Relaxed structures: Pmc21 AlGaN2(010) [wurtzite (10-10)] on I41/amd YVO4(110)

2 cells of AlGaN2(010) on 1 of YVO4(110), with [101] along [1-1-1]; the film is strained by +0.0% and −1.3% in the plane and +0.5% along its normal. The learned potential PET-MAD placed the film on the substrate, for up to three pairs of terminations. DFT then relaxed up to 6 Å on each side of the interface, with the rest of the substrate held and the rest of the film rigid, and the same atoms of each slab alone.

The interface (16 Al, 16 Ga, 32 N, 32 O, 8 V and 8 Y atoms), relaxed in r2SCAN+rVV10:
112
Lattice="5.9249 0 0 -2.5927 5.3275 0 0 0 56" pbc="T T F"
O 4.615 1.211 7.412
O -1.274 4.115 7.404
V -1.297 2.665 8.275
Y 2.96 0.001 8.504
O 3.195 2.297 9.225
O 0.129 3.033 9.235
O 1.379 0.421 9.996
O 1.947 4.912 10.002
V 0 0.001 10.913
Y 1.666 2.664 10.86
O -0.196 1.411 11.834
O 3.533 3.914 11.827
O 2.764 1.415 12.481
O 0.569 3.912 12.483
V 2.962 0 13.413
Y -1.296 2.664 13.413
O 4.33 0.435 14.342
O -0.998 4.892 14.342
O 0.298 2.228 14.996
O 3.034 3.099 14.996
Y 0 0 15.924
V 1.666 2.664 15.924
O 1.873 1.244 16.853
O 1.459 4.084 16.853
O 4.836 1.244 17.507
O -1.504 4.084 17.507
Y 2.962 0 18.436
V -1.296 2.664 18.436
O 3.261 2.228 19.365
O 0.071 3.099 19.365
O 1.368 0.435 20.019
O 1.964 4.892 20.019
V 0 0 20.948
Y 1.666 2.664 20.948
O -0.2 1.406 21.879
O 3.528 3.894 21.861
O 2.8 1.407 22.516
O 0.634 3.84 22.603
Y 4.567 2.715 23.438
V 0.425 5.318 23.463
O 4.421 0.464 24.344
O -1.008 4.91 24.255
O 3.557 3.026 25.383
Y 3.248 5.127 26.065
O 1.766 1.059 26.306
V 2.861 2.146 26.814
O 1.693 3.717 26.894
O 4.465 1.287 27.096
N -1.839 5.056 28.605
N 2.613 2.301 28.739
Ga 1.018 3.437 28.651
Ga 5.113 0.801 28.819
Al 2.113 0.67 29.511
Al 3.873 3.461 29.531
N -0.42 2.513 29.577
N 1.147 5.069 29.631
N 1.639 1.08 31.313
N 3.317 3.746 31.324
Al 0.074 2.11 31.369
Al 1.722 4.743 31.386
N 4.678 1.062 32.227
Ga 3.015 2.077 32.253
N 0.411 3.725 32.258
Ga -1.248 4.751 32.269
Ga 5.149 0.753 34.097
N 2.544 2.385 34.128
Ga 0.89 3.417 34.097
N -1.715 5.049 34.128
Al 2.192 0.752 35.005
N -0.474 2.412 35.044
Al 3.859 3.415 35.005
N 1.192 5.076 35.044
N 1.655 1.082 36.776
Al 0.062 2.085 36.817
N 3.321 3.746 36.776
Al 1.728 4.748 36.817
N 4.673 1.055 37.694
Ga 3.019 2.086 37.724
N 0.415 3.719 37.694
Ga -1.24 4.75 37.724
Ga 5.149 0.753 39.557
N 2.544 2.385 39.588
Ga 0.89 3.417 39.557
N -1.715 5.049 39.588
Al 2.192 0.752 40.464
N -0.474 2.412 40.504
Al 3.859 3.415 40.464
N 1.192 5.076 40.504
N 1.655 1.082 42.236
N 3.321 3.746 42.236
Al 0.062 2.085 42.277
Al 1.728 4.748 42.277
N 4.673 1.055 43.153
Ga 3.019 2.086 43.184
N 0.415 3.719 43.153
Ga -1.24 4.75 43.184
Ga 5.134 0.764 45.026
N 2.533 2.387 45.043
Ga 0.876 3.427 45.026
N -1.726 5.051 45.043
Al 2.196 0.747 45.874
Al 3.862 3.411 45.874
N -0.476 2.419 45.964
N 1.19 5.083 45.964
N 1.639 1.095 47.694
N 3.305 3.758 47.694
Al 0.05 2.093 47.807
Al 1.716 4.757 47.807
Ga 3.159 1.996 48.364
Ga -1.1 4.66 48.364
N 4.68 1.049 48.582
N 0.422 3.713 48.582

The strained slab of Pmc21 AlGaN2(010) [wurtzite (10-10)] alone (16 Al, 16 Ga and 32 N atoms), relaxed in r2SCAN+rVV10:
64
Lattice="5.9249 0 0 -2.5927 5.3275 0 0 0 33.6" pbc="T T F"
N 2.538 2.385 6.86
N -1.721 5.049 6.86
Ga 5.277 0.672 7.063
Ga 1.018 3.336 7.063
Al 2.169 0.762 7.627
Al 3.835 3.426 7.627
N -0.497 2.43 7.743
N 1.169 5.094 7.743
N 1.651 1.087 9.48
N 3.318 3.751 9.48
Al 0.063 2.079 9.558
Al 1.729 4.743 9.558
N 4.663 1.055 10.397
Ga 3.007 2.092 10.41
N 0.405 3.719 10.397
Ga -1.252 4.756 10.41
Ga 5.147 0.753 12.255
N 2.542 2.385 12.286
Ga 0.888 3.417 12.255
N -1.717 5.049 12.286
Al 2.19 0.752 13.162
N -0.476 2.412 13.202
Al 3.856 3.415 13.162
N 1.19 5.076 13.202
N 1.653 1.082 14.934
N 3.319 3.745 14.934
Al 0.06 2.084 14.975
Al 1.726 4.748 14.975
N 4.671 1.055 15.851
Ga 3.017 2.086 15.882
N 0.412 3.719 15.851
Ga -1.242 4.75 15.882
Ga 5.147 0.753 17.715
N 2.542 2.385 17.746
Ga 0.888 3.417 17.715
N -1.717 5.049 17.746
Al 2.19 0.752 18.622
Al 3.856 3.415 18.622
N -0.476 2.412 18.662
N 1.19 5.076 18.662
N 1.653 1.082 20.394
Al 0.06 2.084 20.435
N 3.319 3.745 20.394
Al 1.726 4.748 20.435
N 4.671 1.055 21.311
Ga 3.017 2.086 21.342
N 0.412 3.719 21.311
Ga -1.242 4.75 21.342
Ga 5.132 0.763 23.184
N 2.531 2.387 23.201
Ga 0.874 3.427 23.184
N -1.728 5.051 23.201
Al 2.193 0.747 24.032
Al 3.86 3.411 24.032
N -0.478 2.419 24.122
N 1.188 5.083 24.122
N 1.637 1.095 25.852
N 3.303 3.758 25.852
Al 0.048 2.093 25.965
Al 1.714 4.757 25.965
Ga 3.156 1.996 26.522
Ga -1.102 4.66 26.522
N 4.678 1.049 26.739
N 0.42 3.713 26.739
